Relaxed structures from a DFT study of gaseous SeH; name: selenium monohydride

They can include metastable forms and fragments. An ion may have rearranged or come apart. Learned potentials proposed many of the starting structures.

The neutral form of SeH (1 H and 1 Se atoms, doublet), relaxed in ωB97X-D3(BJ):
2
pbc="F F F"
Se 0.11 -0.182 -0.702
H -0.11 0.182 0.702

The cation of SeH (1 H and 1 Se atoms, charge +1, triplet), relaxed in ωB97X-D3(BJ):
2
pbc="F F F"
Se 0.116 -0.172 -0.713
H -0.116 0.172 0.713

The anion of SeH (1 H and 1 Se atoms, charge -1, singlet), relaxed in ωB97X-D3(BJ):
2
pbc="F F F"
Se 0.071 -0.182 -0.709
H -0.071 0.182 0.709
